Relaxed structures from a DFT study of TiCp2Cl2 adsorbed on α-cristobalite SiO2(101) with 4.9 single silanols per nm²

They can include metastable forms and reference structures, such as a clean host or a free molecule. Learned potentials proposed many of the starting structures, and made any amorphous part.

A slab (C10Cl2H26O64Si32Ti), relaxed in r2SCAN+rVV10 with the first 40 atoms held:
135
Lattice="12.8567 0 0 -2.0524 12.6918 0 0 0 29" pbc="T T F"
H 7.08 2.814 5
H 3.353 5.987 5
H -0.375 9.16 5
H 8.755 12.333 5
H 1.73 0.184 5.474
H 10.859 3.357 5.474
H 7.132 6.53 5.474
H 3.405 9.703 5.474
O 5.86 1.102 6.332
O 2.133 4.275 6.332
O 11.262 7.448 6.332
O 7.535 10.621 6.332
Si 6.589 2.542 6.355
Si 2.862 5.715 6.355
Si -0.866 8.888 6.355
Si 8.264 12.061 6.355
Si 2.254 0.294 6.843
O 9.267 0.518 6.773
Si 11.383 3.467 6.843
O 5.539 3.691 6.773
Si 7.656 6.64 6.843
O 1.812 6.864 6.773
Si 3.929 9.813 6.843
O 10.941 10.037 6.773
O 0 2.816 6.898
O 9.129 5.989 6.898
O 5.402 9.162 6.898
O 1.675 12.335 6.898
Si 5.232 0.017 7.345
O 2.383 1.84 7.29
Si 1.505 3.19 7.345
O 11.512 5.013 7.29
Si 10.634 6.363 7.345
O 7.785 8.186 7.29
Si 6.907 9.536 7.345
O 4.058 11.358 7.29
O 7.806 2.577 7.414
O 4.078 5.75 7.414
O 0.351 8.923 7.414
O 9.48 12.096 7.414
Si 1.649 8.065 7.849
Si 9.104 1.721 7.853
O 10.409 2.672 7.865
Si 5.375 4.891 7.851
O 6.68 5.845 7.864
O 2.954 9.018 7.864
Si 10.782 11.238 7.851
O -0.774 12.194 7.864
O 5.265 0.672 8.814
O 1.514 3.826 8.829
O 10.688 6.987 8.825
O 6.916 10.153 8.844
O 5.161 4.312 9.343
O 1.437 7.491 9.341
O 8.906 1.162 9.358
O 10.604 10.664 9.353
O 1.794 11.659 10.212
Si 4.603 0.399 10.251
O 0.099 2.165 10.279
Si 0.873 3.59 10.29
O 9.209 5.334 10.252
Si 10.022 6.735 10.264
O 5.529 8.473 10.31
Si 6.299 9.894 10.313
O 9 7.955 10.549
O 3.564 1.581 10.602
O -0.138 4.793 10.651
O 5.293 11.097 10.702
Si 9.404 1.358 10.887
Si 5.673 4.483 10.869
Si 1.961 7.681 10.861
Si -1.753 10.869 10.88
O 7.148 3.853 11.037
O 3.423 7.025 11.027
O 10.87 0.72 11.094
O -0.276 10.267 11.118
O 2.106 9.246 11.243
O 9.523 2.913 11.308
O 5.805 6.039 11.284
O -1.664 12.428 11.281
O 5.774 0.426 11.363
Si 12.406 1.116 11.388
O 2.054 3.59 11.396
Si 8.671 4.282 11.367
O 11.168 6.753 11.397
Si 4.945 7.406 11.389
O 7.485 9.894 11.424
Si 1.277 10.624 11.354
Si 8.825 9.031 11.738
Si 3.36 2.707 11.751
O 4.646 3.685 11.831
Si -0.346 5.933 11.795
O 0.92 6.934 11.838
O 10.07 10.064 11.839
Si 5.032 12.276 11.785
O 8.371 0.565 11.852
O 1.5 11.321 12.815
O 12.529 1.757 12.874
O 8.892 4.906 12.852
O 4.993 8.024 12.884
H 8.706 5.844 12.995
O 8.64 8.161 13.095
H 3.294 1.051 13.245
H 0.546 2.047 13.162
O 3.044 1.98 13.173
H 2.405 11.281 13.158
H 8.104 11.492 13.179
O 4.638 11.697 13.247
O -0.5 5.294 13.272
H 5.841 8.2 13.305
H 11.529 4.834 13.446
H 5.23 11.088 13.719
H 8.935 8.518 13.951
C 8.496 11.989 14.051
H 10.568 11.224 14.181
C 9.79 11.856 14.574
H 8.797 0.49 14.737
C 9.826 0.196 14.879
Cl 6.479 9.954 15.104
C 9.874 12.647 15.744
C 10.69 0.629 15.9
Cl 9.739 9.184 15.877
Ti 8.277 10.994 16.23
H 12.795 0.057 16.377
H 10.447 1.333 16.679
H 5.631 10.474 17.713
H 8.754 0.211 18.003
C 6.651 10.684 17.986
H 7.56 8.66 18.072
C 7.223 11.965 18.112
C 7.665 9.727 18.185
C 8.598 11.797 18.434
C 8.864 10.417 18.48
H 9.312 12.586 18.61
H 9.826 9.962 18.651

A slab (C10Cl2H26O64Si32Ti), relaxed in r2SCAN+rVV10 with the first 40 atoms held:
135
Lattice="12.8567 0 0 -2.0524 12.6918 0 0 0 29" pbc="T T F"
H 7.08 2.814 5
H 3.353 5.987 5
H -0.375 9.16 5
H 8.755 12.333 5
H 1.73 0.184 5.474
H 10.859 3.357 5.474
H 7.132 6.53 5.474
H 3.405 9.703 5.474
O 5.86 1.102 6.332
O 2.133 4.275 6.332
O 11.262 7.448 6.332
O 7.535 10.621 6.332
Si 6.589 2.542 6.355
Si 2.862 5.715 6.355
Si -0.866 8.888 6.355
Si 8.264 12.061 6.355
Si 2.254 0.294 6.843
O 9.267 0.518 6.773
Si 11.383 3.467 6.843
O 5.539 3.691 6.773
Si 7.656 6.64 6.843
O 1.812 6.864 6.773
Si 3.929 9.813 6.843
O 10.941 10.037 6.773
O 0 2.816 6.898
O 9.129 5.989 6.898
O 5.402 9.162 6.898
O 1.675 12.335 6.898
Si 5.232 0.017 7.345
O 2.383 1.84 7.29
Si 1.505 3.19 7.345
O 11.512 5.013 7.29
Si 10.634 6.363 7.345
O 7.785 8.186 7.29
Si 6.907 9.536 7.345
O 4.058 11.358 7.29
O 7.806 2.577 7.414
O 4.078 5.75 7.414
O 0.351 8.923 7.414
O 9.48 12.096 7.414
Si 9.106 1.719 7.849
Si 10.776 11.236 7.849
O 10.408 2.675 7.866
Si 5.374 4.892 7.852
O 6.681 5.842 7.865
Si 1.653 8.068 7.85
O 2.954 9.023 7.862
O -0.776 12.19 7.865
O 5.278 0.642 8.831
O 1.496 3.816 8.835
O 10.678 6.988 8.832
O 6.951 10.179 8.821
O 8.922 1.142 9.349
O 5.148 4.324 9.348
O 10.547 10.654 9.337
O 1.477 7.51 9.353
O 9.214 5.34 10.245
O 5.555 8.475 10.238
Si 4.619 0.403 10.279
O 0.091 2.172 10.33
Si 0.881 3.589 10.309
Si 10.029 6.741 10.285
Si 6.302 9.91 10.266
O 1.73 11.711 10.26
O 3.635 1.634 10.611
O 9.014 7.953 10.619
O 5.26 11.101 10.592
O -0.127 4.791 10.687
Si 9.417 1.338 10.876
Si 5.68 4.5 10.867
Si 1.978 7.73 10.878
Si 11.083 10.833 10.853
O 7.151 3.853 11.003
O -0.308 10.184 10.999
O 10.882 0.707 11.112
O 3.449 7.103 11.093
O -1.629 12.397 11.237
O 9.529 2.902 11.276
Si 8.673 4.274 11.334
O 5.817 6.058 11.274
O 2.096 9.293 11.275
O 5.78 0.368 11.408
Si 12.433 1.068 11.399
O 2.083 3.604 11.388
O 11.172 6.735 11.426
Si 4.995 7.447 11.369
O 7.467 9.952 11.387
Si 1.204 10.635 11.359
Si 5.068 12.221 11.745
O 8.366 0.561 11.834
Si 3.391 2.739 11.77
Si -0.318 5.947 11.817
O 0.931 6.965 11.829
Si 8.778 9.08 11.757
O 10.053 10.073 11.845
O 4.679 3.713 11.864
O 8.827 4.967 12.8
O 5.174 8.138 12.833
O -0.136 1.582 12.916
O 1.366 11.236 12.854
H 1.231 12.177 13.011
O 3.137 1.969 13.182
H 6.079 8.195 13.167
O 8.421 8.37 13.178
H 4.571 10.628 13.227
O 4.968 11.506 13.202
H 12.084 2.174 13.346
O -0.388 5.349 13.314
H 8.819 7.51 13.348
H 2.223 2.003 13.49
H 9.239 4.401 13.478
H 7.576 2.427 13.6
H 11.691 4.88 13.629
H 6.936 12.028 14.336
H 11.435 0.405 14.612
Cl 10.447 3.047 14.607
C 7.367 2.385 14.658
H 6.755 0.277 14.917
C 7.416 12.3 15.264
C 10.757 0.163 15.415
C 6.939 1.244 15.356
H 7.826 4.453 15.368
C 7.493 3.451 15.589
Ti 9.11 1.763 16.178
C 6.868 12.134 16.562
C 6.831 1.591 16.729
C 10.986 0.391 16.784
H 5.904 11.708 16.79
C 7.136 2.965 16.855
H 11.849 0.871 17.214
H 6.53 0.935 17.53
C 7.797 12.628 17.497
H 7.16 3.523 17.775
Cl 9.857 2.958 18.011
H 9.71 0 18.565

A slab (C10Cl2H26O64Si32Ti), relaxed in r2SCAN+rVV10 with the first 40 atoms held:
135
Lattice="12.8567 0 0 -2.0524 12.6918 0 0 0 29" pbc="T T F"
H 7.08 2.814 5
H 3.353 5.987 5
H -0.375 9.16 5
H 8.755 12.333 5
H 1.73 0.184 5.474
H 10.859 3.357 5.474
H 7.132 6.53 5.474
H 3.405 9.703 5.474
O 5.86 1.102 6.332
O 2.133 4.275 6.332
O 11.262 7.448 6.332
O 7.535 10.621 6.332
Si 6.589 2.542 6.355
Si 2.862 5.715 6.355
Si -0.866 8.888 6.355
Si 8.264 12.061 6.355
Si 2.254 0.294 6.843
O 9.267 0.518 6.773
Si 11.383 3.467 6.843
O 5.539 3.691 6.773
Si 7.656 6.64 6.843
O 1.812 6.864 6.773
Si 3.929 9.813 6.843
O 10.941 10.037 6.773
O 0 2.816 6.898
O 9.129 5.989 6.898
O 5.402 9.162 6.898
O 1.675 12.335 6.898
Si 5.232 0.017 7.345
O 2.383 1.84 7.29
Si 1.505 3.19 7.345
O 11.512 5.013 7.29
Si 10.634 6.363 7.345
O 7.785 8.186 7.29
Si 6.907 9.536 7.345
O 4.058 11.358 7.29
O 7.806 2.577 7.414
O 4.078 5.75 7.414
O 0.351 8.923 7.414
O 9.48 12.096 7.414
Si 1.648 8.065 7.847
Si 9.107 1.721 7.852
O 10.408 2.676 7.864
Si 5.375 4.892 7.852
O 6.68 5.846 7.865
O 2.954 9.016 7.865
Si 10.781 11.236 7.85
O -0.776 12.195 7.864
O 5.272 0.662 8.821
O 1.514 3.831 8.826
O 10.672 6.996 8.824
O 6.911 10.159 8.836
O 5.164 4.324 9.35
O 1.423 7.49 9.337
O 10.605 10.641 9.342
O 8.936 1.158 9.358
O 1.792 11.656 10.215
Si 4.607 0.391 10.26
O 0.075 2.191 10.278
Si 0.868 3.605 10.285
O 9.197 5.369 10.269
Si 10.022 6.765 10.275
O 5.526 8.506 10.332
Si 6.298 9.929 10.311
O 3.569 1.58 10.599
O -0.134 4.812 10.645
O 9.023 7.99 10.596
O 5.283 11.134 10.665
Si 9.411 1.375 10.89
Si 5.668 4.492 10.879
Si 1.959 7.678 10.85
Si -1.747 10.865 10.865
O 3.422 7.014 10.994
O 7.147 3.876 11.053
O -0.274 10.254 11.106
O 10.874 0.744 11.159
O 2.113 9.239 11.239
O -1.64 12.437 11.207
O 9.528 2.936 11.288
O 5.78 6.045 11.319
O 5.757 0.413 11.394
Si 12.43 1.112 11.378
O 2.051 3.593 11.388
Si 8.673 4.302 11.374
O 11.18 6.772 11.398
Si 4.937 7.424 11.379
O 7.492 9.966 11.398
Si 1.277 10.615 11.352
Si 3.354 2.707 11.743
O 8.359 0.598 11.842
O 4.641 3.683 11.835
Si -0.343 5.943 11.797
O 0.936 6.929 11.846
Si 8.805 9.093 11.757
O 10.073 10.104 11.845
Si 5.041 12.281 11.786
O 5.069 8.129 12.836
O 1.494 11.302 12.817
O -0.212 1.696 12.883
O 8.909 4.908 12.864
H 8.685 5.833 13.031
H 0.686 1.983 13.102
O 8.612 8.271 13.143
O 3.001 1.987 13.162
H 2.387 11.238 13.181
O 4.703 11.654 13.242
H 3.318 1.085 13.285
O -0.509 5.295 13.269
H 11.487 4.909 13.464
H 4.838 7.631 13.622
H 10.118 0.738 13.696
H 5.386 11.13 13.694
H 8.098 8.735 13.826
H 9.973 9.943 14.435
H 10.832 12.466 14.457
C 9.963 0.945 14.743
Cl 7.174 10.445 14.903
H 7.863 0.277 15.079
C 10.175 10.527 15.317
C 10.628 11.859 15.326
H 11.903 1.804 15.353
C 8.772 0.697 15.477
C 10.91 1.491 15.627
Ti 8.463 11.93 16.292
C 9.993 10.11 16.653
C 10.765 12.258 16.686
C 9.003 1.052 16.812
C 10.34 1.51 16.921
H 0.306 0.526 17.036
H 9.587 9.164 16.974
C 10.383 11.173 17.498
H 8.31 0.935 17.627
H 10.822 1.839 17.829
Cl 7.491 11.211 18.267
H 10.336 11.173 18.574

A slab (C10Cl2H26O64Si32Ti), relaxed in r2SCAN+rVV10 with the first 40 atoms held:
135
Lattice="12.8567 0 0 -2.0524 12.6918 0 0 0 29" pbc="T T F"
H 7.08 2.814 5
H 3.353 5.987 5
H -0.375 9.16 5
H 8.755 12.333 5
H 1.73 0.184 5.474
H 10.859 3.357 5.474
H 7.132 6.53 5.474
H 3.405 9.703 5.474
O 5.86 1.102 6.332
O 2.133 4.275 6.332
O 11.262 7.448 6.332
O 7.535 10.621 6.332
Si 6.589 2.542 6.355
Si 2.862 5.715 6.355
Si -0.866 8.888 6.355
Si 8.264 12.061 6.355
Si 2.254 0.294 6.843
O 9.267 0.518 6.773
Si 11.383 3.467 6.843
O 5.539 3.691 6.773
Si 7.656 6.64 6.843
O 1.812 6.864 6.773
Si 3.929 9.813 6.843
O 10.941 10.037 6.773
O 0 2.816 6.898
O 9.129 5.989 6.898
O 5.402 9.162 6.898
O 1.675 12.335 6.898
Si 5.232 0.017 7.345
O 2.383 1.84 7.29
Si 1.505 3.19 7.345
O 11.512 5.013 7.29
Si 10.634 6.363 7.345
O 7.785 8.186 7.29
Si 6.907 9.536 7.345
O 4.058 11.358 7.29
O 7.806 2.577 7.414
O 4.078 5.75 7.414
O 0.351 8.923 7.414
O 9.48 12.096 7.414
Si 1.646 8.064 7.846
Si 9.103 1.718 7.851
O 10.409 2.67 7.866
Si 5.38 4.896 7.851
O 6.682 5.849 7.864
O 2.953 9.014 7.866
Si 10.779 11.237 7.851
O -0.775 12.194 7.864
O 5.255 0.637 8.835
O 1.515 3.818 8.834
O 10.669 7.015 8.816
O 6.964 10.163 8.829
O 8.878 1.148 9.345
O 1.411 7.466 9.327
O 10.589 10.654 9.344
O 5.21 4.351 9.364
O 9.315 5.283 10.235
O 5.523 8.492 10.237
Si 4.641 0.387 10.306
O 0.145 2.145 10.315
Si 0.908 3.571 10.308
Si 10.038 6.733 10.267
Si 6.328 9.899 10.283
O 1.81 11.663 10.314
O 8.978 7.892 10.631
O 5.306 11.101 10.62
O 3.638 1.599 10.663
O -0.119 4.755 10.69
Si 1.961 7.657 10.834
Si 9.422 1.309 10.861
Si 5.722 4.543 10.888
Si 11.1 10.824 10.871
O 10.894 0.664 10.985
O 3.43 6.999 10.962
O 7.201 3.944 11.104
O -0.282 10.197 11.054
O 2.11 9.213 11.219
O 9.554 2.865 11.282
O 5.802 6.096 11.345
Si 4.934 7.462 11.331
O -1.647 12.381 11.29
O 5.829 0.406 11.403
Si 12.416 1.06 11.361
O 2.114 3.616 11.389
Si 8.757 4.264 11.369
O 11.213 6.781 11.373
O 7.48 9.887 11.413
Si 1.25 10.576 11.384
Si 3.421 2.741 11.784
O 4.706 3.732 11.847
Si -0.344 5.922 11.793
O 0.962 6.881 11.845
Si 8.805 9.025 11.784
O 10.064 10.038 11.825
Si 5.085 12.219 11.771
O 8.411 0.524 11.85
O 5.03 8.268 12.747
O 12.558 1.765 12.818
O 8.95 4.956 12.836
O 1.357 11.14 12.897
O 3.214 2.076 13.241
H 9.856 4.97 13.178
H 2.816 5.189 13.167
H 8.607 7.366 13.248
O 8.636 8.329 13.235
H 5.032 10.561 13.249
H 2.223 11.423 13.212
O 4.779 11.491 13.191
O -0.723 5.331 13.252
H 12.44 1.236 13.609
H 4.844 7.771 13.551
H -0.108 4.759 13.739
H 2.456 2.401 13.75
C 3.2 5.734 14.013
H 5.319 5.082 14.104
C 4.515 5.674 14.512
H 1.406 6.845 14.72
C 2.457 6.626 14.825
H 5.075 2.786 14.89
Cl 1.259 3.686 15.187
C 4.587 6.537 15.646
C 3.318 7.138 15.811
C 4.721 3.004 15.885
H 2.961 1.666 16.046
Ti 3.143 4.753 16.202
H 5.459 6.73 16.249
C 3.603 2.401 16.502
H 3.042 7.819 16.598
H 6.164 4.513 16.654
C 5.281 3.915 16.814
C 3.438 2.969 17.776
C 4.482 3.907 17.973
Cl 1.937 5.631 17.963
H 2.633 2.77 18.463
H 4.614 4.53 18.844

A slab (C10Cl2H26O64Si32Ti), relaxed in r2SCAN+rVV10 with the first 40 atoms held:
135
Lattice="12.8567 0 0 -2.0524 12.6918 0 0 0 29" pbc="T T F"
H 7.08 2.814 5
H 3.353 5.987 5
H -0.375 9.16 5
H 8.755 12.333 5
H 1.73 0.184 5.474
H 10.859 3.357 5.474
H 7.132 6.53 5.474
H 3.405 9.703 5.474
O 5.86 1.102 6.332
O 2.133 4.275 6.332
O 11.262 7.448 6.332
O 7.535 10.621 6.332
Si 6.589 2.542 6.355
Si 2.862 5.715 6.355
Si -0.866 8.888 6.355
Si 8.264 12.061 6.355
Si 2.254 0.294 6.843
O 9.267 0.518 6.773
Si 11.383 3.467 6.843
O 5.539 3.691 6.773
Si 7.656 6.64 6.843
O 1.812 6.864 6.773
Si 3.929 9.813 6.843
O 10.941 10.037 6.773
O 0 2.816 6.898
O 9.129 5.989 6.898
O 5.402 9.162 6.898
O 1.675 12.335 6.898
Si 5.232 0.017 7.345
O 2.383 1.84 7.29
Si 1.505 3.19 7.345
O 11.512 5.013 7.29
Si 10.634 6.363 7.345
O 7.785 8.186 7.29
Si 6.907 9.536 7.345
O 4.058 11.358 7.29
O 7.806 2.577 7.414
O 4.078 5.75 7.414
O 0.351 8.923 7.414
O 9.48 12.096 7.414
Si 9.104 1.722 7.844
Si 5.379 4.891 7.849
O 10.409 2.671 7.865
O 6.679 5.85 7.862
Si 1.649 8.063 7.855
O 2.953 9.018 7.864
Si 10.78 11.241 7.855
O -0.772 12.19 7.865
O 5.249 0.642 8.831
O 1.536 3.808 8.834
O 10.687 7.009 8.817
O 6.91 10.164 8.836
O 8.878 1.153 9.335
O 5.207 4.296 9.338
O 1.446 7.494 9.354
O 10.576 10.71 9.372
O 9.236 5.301 10.187
Si 10.013 6.719 10.245
Si 4.584 0.387 10.276
O 0.115 2.115 10.251
Si 0.897 3.539 10.29
O 5.442 8.522 10.268
Si 6.25 9.922 10.289
O 1.752 11.655 10.251
O 3.567 1.59 10.622
O -0.138 4.737 10.622
O 8.971 7.911 10.566
O 5.275 11.146 10.669
Si 9.394 1.353 10.852
Si 5.687 4.521 10.868
Si 1.924 7.673 10.893
Si 11.047 10.872 10.913
O 10.852 0.688 11.03
O 7.165 3.917 11.117
O 3.395 7.055 11.109
O -0.336 10.264 11.127
O 5.804 6.092 11.213
O 9.55 2.909 11.256
Si 8.713 4.287 11.346
O 2.029 9.236 11.296
O 5.739 0.394 11.403
Si 12.371 1.124 11.384
O 2.056 3.56 11.413
O 11.156 6.735 11.385
Si 4.934 7.443 11.376
O 7.431 9.89 11.402
Si 1.214 10.624 11.385
O -1.73 12.41 11.412
Si 8.748 9.014 11.721
O 8.349 0.61 11.83
Si 3.394 2.719 11.782
O 4.64 3.751 11.817
Si -0.381 5.867 11.757
O 0.88 6.876 11.838
O 10.007 10.029 11.834
Si 5.035 12.292 11.794
O 12.504 1.96 12.759
O 8.949 5.011 12.793
O 5.112 8.054 12.868
O 1.385 11.32 12.851
H 9.858 4.969 13.129
O 8.471 8.265 13.146
O 3.268 2.031 13.237
O -0.75 5.157 13.173
H 8.704 7.327 13.193
H 6.013 8.105 13.205
H 2.266 11.29 13.245
H 8.684 11.64 13.235
H 3.14 1.078 13.27
H -0.366 4.288 13.34
O 4.726 11.671 13.258
H 12.475 1.597 13.665
H 5.454 11.344 13.797
H 10.056 1.373 14.146
C 8.112 11.846 14.126
H 10.054 9.776 14.331
H -1.069 11.802 14.517
C 9.79 0.432 14.597
H 7.658 9.811 14.919
C 7.557 10.88 15.013
C 10.406 10.226 15.244
C -1.531 11.282 15.343
C 9.063 0.271 15.787
Cl 12.313 1.478 15.78
C 6.892 11.575 16.044
Ti 9.234 12.075 16.194
H 8.702 1.063 16.422
C 10 9.874 16.557
C -1.33 11.56 16.723
H 9.289 9.105 16.819
H 6.417 11.132 16.905
H -0.713 12.348 17.124
C 10.73 10.676 17.465
Cl 8.629 12.55 18.369
H 10.634 10.66 18.537
